Relaxed structures: R-3c AlF3(10-14) on Fm-3m CaF2(110)

2 cells of AlF3(10-14) on 3 of CaF2(110), with [20-2-1] along [1-1-2]; the film is strained by −2.0% and −4.0% in the plane and +0.5% along its normal. The learned potential PET-MAD placed the film on the substrate, for up to three pairs of terminations. DFT then relaxed up to 6 Å on each side of the interface, with the rest of the substrate held and the rest of the film rigid, and the same atoms of each slab alone.

The interface (32 Al, 30 Ca and 156 F atoms), relaxed in r2SCAN+rVV10:
218
Lattice="3.8374 5.4269 0 -7.6747 5.4269 0 0 0 53.76" pbc="T T F"
F 0.003 1.426 7.32
F -3.834 4 7.328
F 0.003 4 7.328
F -3.835 6.853 7.32
F 0.003 6.853 7.32
F -3.834 9.427 7.328
Ca -1.916 2.713 7.508
Ca -5.753 8.14 7.508
Ca -1.916 8.14 7.508
Ca -7.673 5.427 9.179
Ca -3.836 5.427 9.179
Ca 0.001 5.427 9.179
F -5.754 4.078 9.284
F -1.916 4.078 9.284
F 1.921 4.078 9.284
F -5.754 6.775 9.282
F -1.917 6.775 9.282
F 1.921 6.775 9.282
F 0.001 1.355 11.166
Ca -1.918 2.713 11.202
Ca 1.919 2.713 11.202
F -3.836 4.071 11.167
F 0.001 4.071 11.167
F -3.836 6.782 11.166
F 0.001 6.782 11.166
Ca -1.918 8.14 11.202
F -3.836 9.498 11.167
Ca 0 0 13.096
F -1.919 1.357 13.096
F -5.756 4.07 13.096
F -1.919 4.07 13.096
F 1.919 4.07 13.096
Ca -3.837 5.427 13.096
Ca 0 5.427 13.096
F -5.756 6.784 13.096
F -1.919 6.784 13.096
F 0 1.357 15.014
Ca -1.919 2.713 15.014
Ca 1.919 2.713 15.014
F -3.837 4.07 15.014
F 0 4.07 15.014
F -3.837 6.784 15.014
F 0 6.784 15.014
Ca -1.919 8.14 15.014
F -3.837 9.497 15.014
Ca 0 0 16.933
F -1.919 1.357 16.933
F -5.756 4.07 16.933
F -1.919 4.07 16.933
F 1.919 4.07 16.933
Ca -3.837 5.427 16.933
Ca 0 5.427 16.933
F -5.756 6.784 16.933
F -1.919 6.784 16.933
F 0 1.357 18.852
Ca -1.919 2.713 18.852
Ca 1.919 2.713 18.852
F -3.837 4.07 18.852
F 0 4.07 18.852
F -3.837 6.784 18.852
F 0 6.784 18.852
Ca -1.919 8.14 18.852
F -3.837 9.497 18.852
F -1.944 4.058 20.715
F 1.86 4.094 20.747
Ca -0.059 5.44 20.743
F 1.962 6.738 20.742
F -5.737 6.79 20.741
F -5.677 4.069 20.835
Ca -7.627 5.413 20.759
Ca -3.824 5.441 20.836
F -1.986 6.811 20.808
Ca -1.9 2.598 22.592
Ca 1.901 2.795 22.609
F -0.031 6.822 22.566
F -3.891 9.489 22.586
F 0.125 1.363 22.718
F -0.166 4.074 22.677
F -3.959 6.831 22.818
Ca -1.923 8.214 22.814
F -3.545 4.097 22.871
F -5.76 4.66 24.155
F 1.847 4.067 24.419
F 1.86 6.789 24.413
Ca 0.069 5.411 24.519
F -1.831 6.664 24.535
Ca 3.672 5.443 24.585
Ca -3.764 5.487 24.698
F -1.369 4.056 25.851
F -5.004 6.687 26.051
F -3.745 9.229 26.114
F 0.238 1.415 26.465
F -3.677 4.414 26.634
F 0.577 5.733 26.648
Al -2.153 4.14 27.447
F -1.7 5.934 27.526
Al -5.997 6.801 27.488
F -2.622 2.408 27.591
F 2.125 3.137 27.628
F -6.393 5.051 27.774
Al -0.147 6.748 27.808
Al -4.064 9.531 27.751
F -0.692 3.723 28.496
F 2.691 5.369 28.556
F -4.527 6.429 28.574
F -1.09 8.056 28.55
F 0.747 1.704 29.052
F -3.005 4.426 29.078
F -3.468 8.673 29.152
F 0.331 6.02 29.298
Al -0.094 2.923 30.037
F -1.549 1.9 30.107
F 1.382 3.915 30.098
F -5.355 4.59 30.119
Al -3.909 5.624 30.054
F -2.434 6.626 30.101
Al -1.977 8.325 30.128
Al 1.858 5.615 30.165
F -0.947 4.131 31.072
F 3.331 5.176 31.061
F -4.775 6.84 31.088
F -0.51 7.893 31.069
F 0.515 2.139 31.591
F -3.319 4.843 31.604
F -2.899 8.612 31.643
F 0.966 5.882 31.692
F -2.347 2.719 32.606
Al -1.877 4.421 32.603
F -6.184 5.433 32.606
F -1.407 6.123 32.601
Al -5.714 7.135 32.603
Al 0.041 7.135 32.604
F -5.245 8.837 32.601
Al -3.796 9.849 32.604
F -0.441 3.972 33.593
F 2.976 5.623 33.592
F -4.278 6.685 33.593
F -0.861 8.337 33.592
F 1.023 1.975 34.12
F -2.814 4.688 34.12
F 0.6 6.338 34.121
F -3.237 9.051 34.121
F -1.328 2.165 35.108
Al 0.12 3.177 35.111
F 1.569 4.188 35.112
F -5.165 4.878 35.108
Al -3.717 5.89 35.111
Al 2.039 5.89 35.11
F -2.268 6.901 35.112
Al -1.798 8.603 35.11
F -0.782 4.378 36.099
F 3.476 5.441 36.1
F -4.619 7.092 36.099
F -0.362 8.154 36.1
F 0.679 2.379 36.628
F -3.158 5.093 36.628
F 1.102 6.157 36.627
F -2.735 8.87 36.627
F -2.189 2.943 37.619
Al -1.719 4.645 37.616
F -6.026 5.656 37.619
F -1.249 6.347 37.614
Al -5.556 7.358 37.616
Al 0.199 7.359 37.617
F -5.086 9.06 37.614
Al -3.638 10.072 37.617
F -0.283 4.196 38.607
F 3.135 5.847 38.605
F -4.12 6.909 38.607
F -0.703 8.561 38.605
F 1.181 2.199 39.133
F -2.656 4.912 39.133
F 0.758 6.561 39.134
F -3.079 9.275 39.134
F -1.17 2.389 40.121
Al 0.278 3.4 40.124
F 1.727 4.412 40.125
F -5.007 5.102 40.121
Al -3.559 6.114 40.124
Al 2.197 6.113 40.123
F -2.11 7.125 40.125
Al -1.64 8.827 40.123
F -0.164 0.249 41.089
F -4.002 2.963 41.089
F -0.631 4.643 41.087
F -4.468 7.357 41.087
F 0.829 2.64 41.668
F -3.008 5.354 41.668
F 1.298 6.379 41.668
F -2.539 9.092 41.668
F -1.975 3.214 42.618
F 2.772 3.929 42.614
Al -1.556 4.938 42.631
F -5.812 5.928 42.618
F -1.066 6.642 42.614
Al 0.421 7.609 42.631
Al -5.393 7.651 42.631
Al -3.417 10.323 42.631
F -0.425 0.738 43.559
F -4.263 3.451 43.559
F -0.074 4.561 43.552
F -3.912 7.275 43.552
F 1.387 2.517 44.206
F -2.45 5.23 44.206
F 0.994 6.867 44.209
F -2.844 9.58 44.209
Al -1.312 0.992 45.074
F -0.965 2.743 45.053
Al -5.149 3.705 45.074
Al 0.455 3.815 45.071
F 1.993 4.72 45.05
F -4.803 5.457 45.053
Al -3.382 6.528 45.071
F -1.844 7.433 45.05
F -0.358 0.781 46.412
F -4.195 3.494 46.412
F -0.074 4.663 46.392
F -3.911 7.376 46.392

The strained slab of R-3c AlF3(10-14) alone (32 Al and 96 F atoms), relaxed in r2SCAN+rVV10:
128
Lattice="3.8374 5.4269 0 -7.6747 5.4269 0 0 0 33.6" pbc="T T F"
F -3.133 4.322 6.8
F -3.51 8.675 6.777
F 0.56 1.669 6.908
F 0.448 5.825 6.893
Al -2.195 4.118 8.143
Al -4 9.469 8.14
F -2.555 2.37 8.175
F 2.151 3.111 8.178
F -6.404 5.102 8.159
F -1.667 5.82 8.153
Al -0.125 6.715 8.164
Al -6.076 6.852 8.171
F -0.672 3.668 9.011
F 2.745 5.325 9.011
F -4.526 6.394 9.003
F -1.072 8.021 8.999
F -3.097 4.382 9.641
F -3.445 8.699 9.633
F 0.744 1.649 9.697
F 0.377 5.982 9.687
F -1.55 1.899 10.604
Al -0.11 2.93 10.596
F 1.373 3.903 10.603
F -5.386 4.606 10.59
Al -3.951 5.641 10.577
Al 1.863 5.604 10.598
F -2.474 6.616 10.589
Al -1.975 8.315 10.575
F -0.987 4.162 11.55
F 3.319 5.189 11.549
F -4.826 6.865 11.548
F -0.529 7.9 11.55
F 0.475 2.151 12.134
F -3.357 4.872 12.121
F 0.936 5.895 12.137
F -2.902 8.616 12.118
F -2.359 2.723 13.092
Al -1.889 4.425 13.089
F -6.197 5.437 13.092
F -1.419 6.127 13.088
Al -5.726 7.138 13.089
Al 0.029 7.139 13.09
F -5.257 8.841 13.088
Al -3.808 9.852 13.09
F -0.453 3.976 14.08
F 2.964 5.627 14.079
F -4.29 6.689 14.08
F -0.873 8.341 14.079
F 1.011 1.979 14.607
F -2.826 4.692 14.607
F 0.588 6.342 14.608
F -3.249 9.055 14.608
F -1.34 2.169 15.594
Al 0.108 3.181 15.597
F 1.557 4.192 15.599
F -5.177 4.882 15.594
Al -3.729 5.894 15.597
Al 2.027 5.894 15.596
F -2.28 6.905 15.599
Al -1.81 8.607 15.596
F -0.794 4.382 16.585
F 3.464 5.444 16.586
F -4.631 7.096 16.585
F -0.374 8.158 16.586
F 0.667 2.383 17.114
F -3.17 5.097 17.114
F 1.09 6.161 17.113
F -2.747 8.874 17.113
F -2.201 2.947 18.105
Al -1.731 4.649 18.103
F -6.038 5.66 18.105
F -1.261 6.351 18.101
Al -5.568 7.362 18.103
Al 0.187 7.362 18.104
F -5.098 9.064 18.101
Al -3.65 10.076 18.104
F -0.295 4.199 19.093
F 3.123 5.851 19.092
F -4.132 6.913 19.093
F -0.715 8.564 19.092
F 1.169 2.202 19.62
F -2.668 4.916 19.62
F 0.746 6.565 19.621
F -3.091 9.279 19.621
F -1.182 2.393 20.607
Al 0.266 3.404 20.61
F 1.715 4.415 20.612
F -5.019 5.106 20.607
Al -3.571 6.117 20.61
Al 2.186 6.117 20.609
F -2.122 7.129 20.612
Al -1.652 8.831 20.609
F -0.176 0.253 21.576
F -4.013 2.966 21.576
F -0.643 4.647 21.573
F -4.48 7.361 21.573
F 0.817 2.644 22.154
F -3.02 5.357 22.154
F 1.286 6.383 22.155
F -2.551 9.096 22.155
F -1.987 3.218 23.104
F 2.76 3.932 23.101
Al -1.568 4.942 23.117
F -5.824 5.931 23.104
F -1.078 6.646 23.101
Al 0.409 7.613 23.117
Al -5.405 7.655 23.117
Al -3.429 10.327 23.117
F -0.437 0.742 24.046
F -4.275 3.455 24.046
F -0.086 4.565 24.039
F -3.924 7.278 24.039
F 1.375 2.521 24.692
F -2.462 5.234 24.692
F 0.982 6.871 24.695
F -2.856 9.584 24.695
F -0.977 2.747 25.539
F 1.981 4.724 25.536
F -4.815 5.461 25.539
F -1.856 7.437 25.536
Al -1.324 0.995 25.56
Al -5.161 3.709 25.56
Al 0.443 3.819 25.557
Al -3.394 6.532 25.557
F -0.37 0.784 26.899
F -4.207 3.498 26.899
F -0.086 4.667 26.879
F -3.923 7.38 26.879

The interface (32 Al, 30 Ca and 156 F atoms), relaxed in r2SCAN+rVV10:
218
Lattice="3.8374 5.4269 0 -7.6747 5.4269 0 0 0 53.76" pbc="T T F"
F 0.003 1.426 7.164
F -3.834 4 7.172
F 0.003 4 7.172
F -3.835 6.853 7.164
F 0.003 6.853 7.164
F -3.834 9.427 7.172
Ca -1.916 2.713 7.351
Ca -5.753 8.14 7.351
Ca -1.916 8.14 7.351
Ca -7.673 5.427 9.023
Ca -3.836 5.427 9.023
Ca 0.001 5.427 9.023
F -5.754 4.078 9.127
F -1.916 4.078 9.127
F 1.921 4.078 9.127
F -5.754 6.775 9.126
F -1.917 6.775 9.126
F 1.921 6.775 9.126
F 0.001 1.355 11.009
Ca -1.918 2.713 11.045
Ca 1.919 2.713 11.045
F -3.836 4.071 11.01
F 0.001 4.071 11.01
F -3.836 6.782 11.009
F 0.001 6.782 11.009
Ca -1.918 8.14 11.045
F -3.836 9.498 11.01
Ca 0 0 12.939
F -1.919 1.357 12.939
F -5.756 4.07 12.939
F -1.919 4.07 12.939
F 1.919 4.07 12.939
Ca -3.837 5.427 12.939
Ca 0 5.427 12.939
F -5.756 6.784 12.939
F -1.919 6.784 12.939
F 0 1.357 14.858
Ca -1.919 2.713 14.858
Ca 1.919 2.713 14.858
F -3.837 4.07 14.858
F 0 4.07 14.858
F -3.837 6.784 14.858
F 0 6.784 14.858
Ca -1.919 8.14 14.858
F -3.837 9.497 14.858
Ca 0 0 16.777
F -1.919 1.357 16.777
F -5.756 4.07 16.777
F -1.919 4.07 16.777
F 1.919 4.07 16.777
Ca -3.837 5.427 16.777
Ca 0 5.427 16.777
F -5.756 6.784 16.777
F -1.919 6.784 16.777
F 0 1.357 18.695
Ca -1.919 2.713 18.695
Ca 1.919 2.713 18.695
F -3.837 4.07 18.695
F 0 4.07 18.695
F -3.837 6.784 18.695
F 0 6.784 18.695
Ca -1.919 8.14 18.695
F -3.837 9.497 18.695
F -1.945 4.056 20.559
F 1.859 4.092 20.59
Ca -7.628 5.412 20.602
Ca -0.06 5.439 20.585
F 1.961 6.738 20.585
F -5.737 6.79 20.584
F -5.678 4.068 20.679
Ca -3.824 5.439 20.679
F -1.987 6.811 20.651
Ca -1.901 2.596 22.436
F -0.034 6.82 22.409
F -3.893 9.487 22.429
Ca 1.899 2.792 22.452
F -0.167 4.072 22.519
F 0.123 1.36 22.562
F -3.546 4.095 22.715
F -3.961 6.829 22.661
Ca -1.925 8.212 22.657
F -5.762 4.657 23.998
F 1.843 4.063 24.262
F 1.857 6.785 24.256
Ca 0.065 5.409 24.359
Ca 3.669 5.437 24.426
F -1.833 6.663 24.381
Ca -3.766 5.485 24.541
F -1.386 4.053 25.684
F -5.016 6.678 25.894
F -3.756 9.221 25.956
F 0.223 1.408 26.308
F -3.691 4.415 26.48
F 0.569 5.73 26.489
Al -2.162 4.137 27.284
Al -6.012 6.794 27.329
F -2.63 2.404 27.429
F -1.712 5.934 27.368
F 2.109 3.13 27.469
F -6.41 5.045 27.617
Al -0.156 6.745 27.648
Al -4.079 9.523 27.591
F -0.704 3.712 28.332
F 2.681 5.363 28.399
F -4.542 6.423 28.413
F -1.102 8.052 28.388
F 0.732 1.696 28.895
F -3.017 4.424 28.913
F -3.483 8.663 28.993
F 0.323 6.023 29.142
F -1.562 1.894 29.941
Al -0.107 2.918 29.875
F 1.371 3.911 29.933
Al -3.924 5.617 29.891
F -2.447 6.616 29.938
F -5.368 4.582 29.954
Al 1.847 5.609 30.005
Al -1.99 8.315 29.965
F -0.968 4.123 30.91
F 3.317 5.168 30.902
F -4.789 6.833 30.928
F -0.524 7.88 30.906
F 0.505 2.135 31.429
F -3.328 4.835 31.438
F 0.957 5.876 31.533
F -2.916 8.602 31.479
F -2.36 2.711 32.446
Al -1.89 4.413 32.443
F -6.197 5.425 32.446
F -1.42 6.115 32.441
Al -5.727 7.126 32.443
Al 0.028 7.127 32.444
F -5.257 8.829 32.441
Al -3.809 9.84 32.444
F -0.453 3.964 33.433
F 2.964 5.615 33.432
F -4.291 6.677 33.433
F -0.874 8.329 33.432
F 1.01 1.967 33.96
F -2.827 4.68 33.96
F 0.587 6.33 33.961
F -3.25 9.043 33.961
F -1.341 2.157 34.947
F -5.178 4.87 34.947
Al 2.026 5.882 34.95
Al -1.811 8.595 34.95
Al 0.108 3.169 34.95
F 1.556 4.18 34.952
Al -3.73 5.882 34.95
F -2.281 6.893 34.952
F -0.795 4.37 35.939
F 3.463 5.432 35.94
F -4.632 7.084 35.939
F -0.374 8.146 35.94
F 0.666 2.371 36.468
F -3.171 5.085 36.468
F 1.089 6.149 36.466
F -2.748 8.862 36.466
F -2.202 2.935 37.459
Al -1.732 4.637 37.456
F -6.039 5.648 37.459
F -1.262 6.339 37.454
Al -5.569 7.35 37.456
Al 0.186 7.351 37.457
F -5.099 9.052 37.454
Al -3.651 10.064 37.457
F -0.295 4.187 38.446
F 3.122 5.839 38.445
F -4.133 6.901 38.446
F -0.716 8.552 38.445
F 1.168 2.19 38.973
F -2.669 4.904 38.973
F 0.746 6.553 38.974
F -3.092 9.267 38.974
F -1.183 2.381 39.961
Al 0.265 3.392 39.963
F 1.714 4.403 39.965
F -5.02 5.094 39.961
Al -3.572 6.106 39.963
Al 2.185 6.105 39.963
F -2.123 7.117 39.965
Al -1.653 8.819 39.963
F -0.636 4.645 40.906
F -4.474 7.359 40.906
F -0.189 0.266 40.96
F -4.027 2.98 40.96
F 0.822 2.628 41.503
F -3.016 5.342 41.503
F 1.284 6.377 41.511
F -2.554 9.091 41.511
F 2.767 3.921 42.444
F -1.071 6.634 42.444
F -1.98 3.202 42.459
Al -1.549 4.925 42.45
F -5.817 5.916 42.459
Al -5.387 7.638 42.45
Al 0.407 7.611 42.486
Al -3.431 10.324 42.486
F -0.051 4.532 43.345
F -3.889 7.246 43.345
F -0.414 0.709 43.487
F -4.251 3.422 43.487
F 1.418 2.478 44.029
F -2.42 5.191 44.029
F 0.982 6.864 44.06
F -2.855 9.578 44.06
F 2.055 4.653 44.835
F -1.783 7.366 44.835
F -0.871 2.68 44.895
Al 0.494 3.805 44.857
F -4.709 5.394 44.895
Al -3.343 6.519 44.857
Al 2.441 6.391 44.969
Al -1.397 9.105 44.969
F -0.065 4.745 46.104
F -3.902 7.458 46.104
F -1.009 0.864 46.57
F -4.846 3.577 46.57

The strained slab of R-3c AlF3(10-14) alone (32 Al and 96 F atoms), relaxed in r2SCAN+rVV10:
128
Lattice="3.8374 5.4269 0 -7.6747 5.4269 0 0 0 33.6" pbc="T T F"
F -3.147 4.308 6.641
F -3.529 8.668 6.616
F 0.544 1.654 6.744
F 0.429 5.812 6.736
F -2.569 2.355 8.015
F 2.133 3.099 8.018
Al -2.21 4.103 7.985
F -6.421 5.088 7.997
F -1.681 5.805 7.993
Al -0.142 6.704 8.005
Al -6.092 6.838 8.008
Al -4.019 9.458 7.98
F -4.542 6.381 8.842
F -1.091 8.009 8.841
F -0.686 3.658 8.852
F 2.731 5.315 8.852
F 0.729 1.64 9.534
F -3.114 4.369 9.482
F 0.358 5.973 9.529
F -3.461 8.687 9.472
F -1.57 1.887 10.448
Al -0.127 2.917 10.437
F 1.355 3.889 10.448
F -5.401 4.597 10.428
Al -3.965 5.632 10.417
Al 1.845 5.592 10.437
F -2.489 6.608 10.428
Al -1.991 8.306 10.416
F -1.003 4.149 11.39
F 3.299 5.176 11.39
F -4.842 6.856 11.388
F -0.544 7.887 11.388
F 0.456 2.144 11.979
F -3.373 4.855 11.958
F 0.924 5.886 11.979
F -2.919 8.605 11.959
F -2.376 2.712 12.933
F 2.402 3.403 12.928
Al -1.906 4.414 12.93
F -6.213 5.426 12.933
F -1.436 6.116 12.928
Al -5.743 7.127 12.93
Al 0.013 7.128 12.931
Al -3.825 9.841 12.931
F -0.469 3.965 13.92
F 2.948 5.616 13.919
F -4.307 6.678 13.92
F -0.89 8.33 13.919
F 0.994 1.968 14.447
F -2.843 4.681 14.447
F 0.572 6.331 14.448
F -3.266 9.044 14.448
F -1.357 2.158 15.435
Al 0.092 3.17 15.437
F 1.541 4.181 15.439
F -5.194 4.871 15.435
Al -3.746 5.883 15.437
Al 2.011 5.883 15.437
F -2.297 6.894 15.439
Al -1.827 8.596 15.437
F -0.811 4.371 16.426
F 3.447 5.433 16.427
F -4.648 7.085 16.426
F -0.39 8.147 16.427
F 0.651 2.372 16.955
F -3.187 5.086 16.955
F 1.074 6.15 16.954
F -2.764 8.863 16.954
F -2.218 2.936 17.946
F 2.56 3.626 17.941
Al -1.748 4.638 17.943
F -6.055 5.649 17.946
F -1.278 6.34 17.941
Al -5.585 7.351 17.943
Al 0.171 7.352 17.944
Al -3.667 10.065 17.944
F -0.311 4.188 18.933
F 3.106 5.84 18.932
F -4.149 6.902 18.933
F -0.732 8.553 18.932
F 1.153 2.191 19.46
F -2.685 4.905 19.46
F 0.73 6.554 19.461
F -3.108 9.268 19.461
F -1.199 2.382 20.448
F -5.036 5.095 20.448
Al 2.169 6.106 20.45
Al -1.669 8.819 20.45
Al 0.25 3.393 20.451
F 1.699 4.404 20.452
Al -3.588 6.107 20.451
F -2.139 7.118 20.452
F -0.205 0.267 21.447
F -4.042 2.981 21.447
F -0.652 4.646 21.393
F -4.49 7.36 21.393
F 0.806 2.63 21.99
F -3.031 5.343 21.99
F 1.268 6.378 21.998
F -2.57 9.092 21.998
F -1.995 3.203 22.946
F 2.751 3.922 22.931
Al -1.565 4.926 22.937
F -5.833 5.917 22.946
F -1.086 6.635 22.931
Al -5.402 7.639 22.937
Al 0.391 7.612 22.973
Al -3.446 10.325 22.973
F -0.067 4.534 23.832
F -3.904 7.247 23.832
F -0.43 0.71 23.974
F -4.267 3.423 23.974
F 1.402 2.479 24.516
F -2.436 5.192 24.516
F 0.966 6.865 24.548
F -2.871 9.579 24.548
Al 0.479 3.806 25.344
F 2.039 4.654 25.322
Al -3.359 6.52 25.344
F -1.798 7.367 25.322
F -0.887 2.681 25.382
F -4.725 5.395 25.382
Al 2.425 6.392 25.456
Al -1.413 9.106 25.456
F -0.081 4.746 26.591
F -3.918 7.459 26.591
F -1.025 0.865 27.057
F -4.862 3.578 27.057

The interface (32 Al, 30 Ca and 156 F atoms), relaxed in r2SCAN+rVV10:
218
Lattice="3.8374 5.4269 0 -7.6747 5.4269 0 0 0 53.76" pbc="T T F"
F 0.003 1.426 6.928
F -3.834 4 6.936
F 0.003 4 6.936
F -3.835 6.853 6.928
F 0.003 6.853 6.928
F -3.834 9.427 6.936
Ca -1.916 2.713 7.115
Ca -5.753 8.14 7.115
Ca -1.916 8.14 7.115
Ca -7.673 5.427 8.787
Ca -3.836 5.427 8.787
Ca 0.001 5.427 8.787
F -5.754 4.078 8.892
F -1.916 4.078 8.892
F 1.921 4.078 8.892
F -5.754 6.775 8.89
F -1.917 6.775 8.89
F 1.921 6.775 8.89
F 0.001 1.355 10.773
Ca -1.918 2.713 10.809
Ca 1.919 2.713 10.809
F -3.836 4.071 10.774
F 0.001 4.071 10.774
F -3.836 6.782 10.773
F 0.001 6.782 10.773
Ca -1.918 8.14 10.809
F -3.836 9.498 10.774
Ca 0 0 12.703
F -1.919 1.357 12.703
F -5.756 4.07 12.703
F -1.919 4.07 12.703
F 1.919 4.07 12.703
Ca -3.837 5.427 12.703
Ca 0 5.427 12.703
F -5.756 6.784 12.703
F -1.919 6.784 12.703
F 0 1.357 14.622
Ca -1.919 2.713 14.622
Ca 1.919 2.713 14.622
F -3.837 4.07 14.622
F 0 4.07 14.622
F -3.837 6.784 14.622
F 0 6.784 14.622
Ca -1.919 8.14 14.622
F -3.837 9.497 14.622
Ca 0 0 16.541
F -1.919 1.357 16.541
F -5.756 4.07 16.541
F -1.919 4.07 16.541
F 1.919 4.07 16.541
Ca -3.837 5.427 16.541
Ca 0 5.427 16.541
F -5.756 6.784 16.541
F -1.919 6.784 16.541
F 0 1.357 18.459
Ca -1.919 2.713 18.459
Ca 1.919 2.713 18.459
F -3.837 4.07 18.459
F 0 4.07 18.459
F -3.837 6.784 18.459
F 0 6.784 18.459
Ca -1.919 8.14 18.459
F -3.837 9.497 18.459
F -5.763 4.075 20.341
F -1.917 6.769 20.327
F -1.916 4.048 20.384
F 1.919 4.046 20.36
Ca -3.808 5.398 20.36
Ca -0.006 5.386 20.367
Ca 3.809 5.415 20.384
F -5.707 6.747 20.407
F 1.862 6.775 20.415
F -3.867 3.943 22.208
F 0.034 3.949 22.213
Ca -1.955 8.148 22.186
F -3.846 9.419 22.236
F -0.046 1.277 22.292
Ca -5.732 8.012 22.345
Ca -1.907 2.652 22.378
F -3.638 6.644 22.414
F -0.153 6.693 22.39
F -5.743 6.459 23.999
F 1.928 3.959 24.118
F -1.903 4.316 24.059
Ca -4.017 5.13 24.123
Ca 0.168 5.235 24.064
F 1.899 6.668 24.212
F -1.964 9.196 24.186
Ca -3.855 10.724 24.261
F -0.962 6.46 25.7
F 0.387 1.406 26.167
F -4.273 9.686 26.335
F -3.75 4.94 26.359
F 0.907 5.074 26.891
F -3.557 2.598 27.176
Al -0.343 6.285 27.262
F -1.573 4.998 27.657
F -5.773 8.07 27.664
Al 0.501 1.579 27.832
Al -3.162 4.241 27.798
Al 2.499 4.312 27.781
F 2.868 6.038 28.031
F -0.349 2.798 28.769
F -4.157 5.279 28.772
F -3.795 9.232 28.803
F 0.121 6.43 28.917
F -6.424 6.11 29.148
F -2.29 7.228 29.178
F -2.66 3.418 29.317
F 1.535 4.445 29.348
Al -3.119 8.319 30.221
F -5.549 3.977 30.294
Al -5.058 5.654 30.308
F -4.616 7.347 30.273
F -1.69 1.257 30.365
Al -1.241 2.966 30.358
F -0.779 4.663 30.389
Al 0.705 5.638 30.401
F 0.227 2.521 31.291
F -3.621 5.222 31.3
F -0.173 6.879 31.332
F -4.03 9.55 31.305
F -6.022 5.946 31.798
F -2.543 7.583 31.805
F -2.155 3.218 31.866
F 1.25 4.856 31.892
F -0.651 0.719 32.827
Al 0.797 1.731 32.83
F -4.489 3.433 32.827
Al -3.041 4.444 32.83
Al 2.716 4.444 32.829
F -1.592 5.455 32.832
Al -1.122 7.157 32.829
F -5.429 8.169 32.832
F -0.105 2.933 33.818
F -3.943 5.646 33.818
F 0.315 6.708 33.819
F -3.522 9.421 33.819
F -2.482 3.647 34.347
F 1.779 4.711 34.346
F -6.319 6.36 34.347
F -2.059 7.424 34.346
F -1.513 1.497 35.338
Al -1.042 3.199 35.336
F -5.35 4.21 35.338
F -0.573 4.901 35.334
Al -4.88 5.912 35.336
Al 0.876 5.913 35.337
F -4.41 7.615 35.334
Al -2.962 8.626 35.337
F 0.394 2.75 36.326
F -3.443 5.463 36.326
F -0.026 7.115 36.325
F -3.864 9.828 36.325
F -1.98 3.466 36.853
F 1.435 5.116 36.854
F -5.817 6.179 36.853
F -2.402 7.829 36.854
F -0.493 0.943 37.84
Al 0.955 1.954 37.843
F -4.331 3.656 37.84
Al -2.882 4.668 37.843
Al 2.874 4.667 37.842
F -1.433 5.679 37.845
Al -0.963 7.381 37.842
F -5.271 8.393 37.845
F 0.053 3.156 38.832
F -3.785 5.87 38.832
F 0.473 6.932 38.833
F -3.364 9.645 38.833
F -2.323 3.87 39.361
F 1.937 4.935 39.359
F -6.161 6.584 39.361
F -1.901 7.648 39.359
Al -0.884 3.422 40.349
F -0.414 5.125 40.347
Al -4.722 6.136 40.349
Al 1.034 6.136 40.35
F -4.252 7.838 40.347
Al -2.803 8.85 40.35
F -1.355 1.721 40.352
F -5.192 4.434 40.352
F 0.586 2.979 41.32
F -3.251 5.693 41.32
F 0.135 7.378 41.324
F -3.702 10.091 41.324
F -1.793 3.715 41.891
F 1.588 5.372 41.896
F -5.63 6.429 41.891
F -2.249 8.085 41.896
F -0.307 1.232 42.832
F -4.144 3.945 42.832
F -1.223 5.95 42.847
F -5.06 8.664 42.847
Al 1.161 2.22 42.865
Al -2.676 4.933 42.865
Al 3.05 4.953 42.86
Al -0.787 7.666 42.86
F 0.32 3.483 43.803
F -3.517 6.196 43.803
F 0.683 7.304 43.801
F -3.154 10.017 43.801
F -2.125 4.181 44.432
F 2.178 5.216 44.446
F -5.962 6.894 44.432
F -1.659 7.93 44.446
F -1.089 2.032 45.204
F -4.927 4.745 45.204
F -0.205 5.479 45.195
F -4.043 8.193 45.195
Al -0.606 3.743 45.301
Al -4.444 6.457 45.301
Al 1.237 6.508 45.297
Al -2.6 9.221 45.297
F 0.11 3.599 46.793
F -3.728 6.313 46.793
F 0.857 7.116 46.79
F -2.981 9.829 46.79
